Relaxed point defects in Ba2TiPtO6 (Fm-3m)

Each is one defect in a periodic cell, named by the atoms that it adds and removes. Nearby atoms may have rearranged, and its site needn't be the most stable one. Unless it was free, the lattice is the bulk crystal's, which may come from another functional.

K in place of one Ba atom (Ba11KO36Pt6Ti6, charge +1), loosely relaxed in r2SCAN+rVV10:
60
Lattice="7.9918 -3.9959 3.9959 7.9918 3.9959 -3.9959 3.9959 7.9918 3.9959" pbc="T T T"
O 8.086 4.631 -2.298
K 10.175 6.065 -1.925
O 7.994 2.08 -0.08
O 6.043 3.985 -0.085
Ti 11.971 7.939 -0.064
O 11.975 9.888 -0.081
Ti 3.958 0.031 0.015
Pt 7.988 0.009 0.007
O 4.003 1.944 -0.04
O 11.964 1.956 -0.022
O 14.024 3.922 -0.01
Pt 3.987 3.967 -0.02
O 9.932 3.995 -0.046
Pt 11.973 3.992 -0.023
O 7.976 5.953 0.023
O 12.038 6.009 0.019
O 10.025 7.991 0.001
Ti 8.025 4.066 0.169
O 16.079 1.711 0.628
O 4.005 -0.031 1.946
O 11.973 -0.026 1.947
O 15.95 4.027 1.947
Ba 5.965 1.97 1.967
Ba 9.996 1.968 1.968
Ba 13.854 2.053 2.04
O 4.052 3.983 1.998
O 7.986 3.978 1.988
O 11.943 4.01 2.003
Ba 5.988 5.98 1.972
Ba 10.02 6.043 1.994
Ba 13.935 6.008 2.016
O 8.018 7.984 2
O 11.99 8.017 1.979
O 15.973 7.984 2.009
Ba 9.979 9.956 1.979
Ba 13.991 9.983 1.97
O 7.986 -0.089 2.085
Pt 4.007 7.876 3.874
O 6.024 7.9 3.902
O 9.934 -0.045 3.984
O 7.979 1.986 3.972
O 11.943 1.999 3.966
O 5.975 3.995 3.999
Pt 7.988 4.01 4.007
O 10.009 3.989 3.975
Ti 11.949 3.987 3.971
O 13.949 3.991 3.978
Pt 15.986 3.981 3.975
O 8.018 6.001 3.99
O 11.981 5.971 4.018
O 15.97 6.007 3.978
O 9.962 7.991 3.994
O 14.017 7.987 3.993
Ti 15.979 7.972 3.989
O 17.965 7.971 3.965
Ti 8.006 0.169 4.06
O 11.969 3.912 5.885
Ba 10 1.955 5.99
Ba 9.962 5.99 5.974
Ba 14 5.971 5.982

K in place of one Ba atom (Ba25KO78Pt13Ti13, charge -1), relaxed in r2SCAN+rVV10:
130
Lattice="11.9877 0 -3.9959 3.9959 -11.9877 0 0 3.9959 -11.9877" pbc="T T T"
O 11.984 -7.99 -14.016
Ba 9.983 -6.001 -13.983
Ba 13.998 -5.994 -13.986
O 11.982 -3.998 -13.956
Ba 9.982 -2.001 -13.983
O 7.984 -0.001 -13.952
O 11.983 -0.001 -14.016
Ba 9.987 2.002 -13.978
Pt 3.999 -7.984 -11.981
O 6.019 -8.009 -12.004
Ti 7.955 -7.961 -11.951
O 9.953 -7.989 -11.989
Pt 11.984 -7.99 -11.989
O 14.014 -7.992 -11.989
O 3.977 -5.964 -12.003
O 8.002 -6.025 -12.003
O 11.984 -5.963 -11.988
Ti 4.03 -4.03 -11.956
O 5.962 -3.981 -12.004
Pt 7.982 -4.005 -11.981
O 10.013 -3.999 -11.985
Ti 11.984 -3.999 -11.99
O 13.956 -3.998 -11.992
O 3.992 -2.031 -11.986
O 7.987 -1.972 -11.984
O 11.984 -2.033 -11.989
O 1.964 0.001 -11.988
Pt 3.992 0 -11.986
O 6.019 -0.002 -11.983
Ti 7.985 -0.001 -11.987
O 9.957 -0.002 -11.988
Pt 11.984 0.002 -11.989
O 3.991 2.031 -11.987
O 7.988 1.969 -11.987
O 11.986 2.026 -11.99
O 3.976 -8.007 -9.961
O 8.002 -8.007 -10.018
O 11.983 -7.989 -9.962
K 5.992 -5.994 -9.991
Ba 9.967 -5.996 -9.991
Ba 13.988 -6.001 -9.994
O 3.978 -3.982 -10.021
O 8.004 -3.981 -9.96
O 11.987 -3.999 -10.02
Ba 1.998 -2.002 -9.998
Ba 5.989 -2.018 -9.991
Ba 9.986 -2.002 -9.986
O 3.991 0 -9.959
O 7.99 0.001 -10.021
O 11.986 -0.002 -9.96
Ba 1.993 2.015 -9.992
Ba 5.986 2.003 -9.998
Ba 9.999 2.01 -10.002
O 11.984 -9.956 -7.996
Ti 4.025 -7.955 -8.025
O 5.959 -8.007 -7.979
Pt 7.979 -7.985 -7.999
O 10.011 -7.99 -7.993
Ti 11.984 -7.991 -7.995
O 13.953 -7.99 -7.993
O 3.977 -6.022 -7.979
O 8.003 -5.965 -7.976
O 11.985 -6.025 -7.991
Pt 4 -4.003 -8.001
O 6.02 -3.981 -7.976
Ti 7.953 -4.033 -8.028
O 9.957 -3.997 -7.992
Pt 11.982 -3.999 -7.993
O 3.995 -1.972 -7.995
O 7.989 -2.028 -7.994
O 11.987 -1.969 -7.991
O 2.024 -0.003 -7.993
Ti 3.991 -0.001 -7.995
O 5.961 0.002 -7.996
Pt 7.988 -0.004 -7.995
O 10.017 0.001 -7.993
Ti 11.986 0 -7.988
O 3.988 1.971 -7.995
Ba 5.984 -9.986 -5.998
Ba 9.982 -9.987 -5.998
Ba 13.986 -9.981 -5.994
O 3.995 -7.992 -6.027
O 7.985 -7.99 -5.968
O 11.983 -7.992 -6.024
Ba 5.989 -5.996 -6.011
Ba 9.983 -5.989 -5.996
Ba 13.995 -6.007 -5.981
O 3.995 -3.997 -5.969
O 7.988 -3.996 -6.024
O 11.986 -3.998 -5.963
Ba 1.997 -2.003 -5.996
Ba 5.996 -1.999 -5.998
Ba 9.977 -2.008 -6.003
O 3.992 0 -6.029
O 7.989 0.003 -5.965
O 11.985 -0.001 -6.022
O 3.994 -10.02 -3.996
O 7.987 -9.96 -3.998
O 11.983 -10.02 -3.998
Pt 3.995 -7.992 -3.996
O 6.021 -7.994 -3.995
Ti 7.986 -7.993 -3.997
O 9.951 -7.992 -3.997
Pt 11.987 -7.993 -3.996
O 14.011 -7.994 -3.994
O 3.997 -5.965 -3.997
O 7.985 -6.024 -3.994
O 11.983 -5.964 -3.994
O 2.029 -4.001 -3.996
Ti 3.993 -3.999 -3.997
O 5.96 -3.994 -3.996
Pt 7.986 -3.996 -3.999
O 10.015 -3.996 -3.993
Ti 11.985 -3.992 -3.995
O 3.993 -2.028 -3.999
O 7.987 -1.967 -3.995
O 11.983 -2.025 -3.996
O 1.965 0 -3.997
Pt 3.992 0 -3.993
O 6.02 0.001 -3.998
Ti 7.992 0.002 -3.995
O 9.958 0.002 -3.997
Ba 5.99 -9.99 -1.978
O 3.993 -7.993 -1.965
O 7.986 -7.994 -2.025
Ba 5.983 -5.997 -1.993
O 3.994 -3.996 -2.027
Ba 2.004 -1.998 -1.996
Ba 5.978 -1.986 -1.985
O 3.991 0.001 -1.969
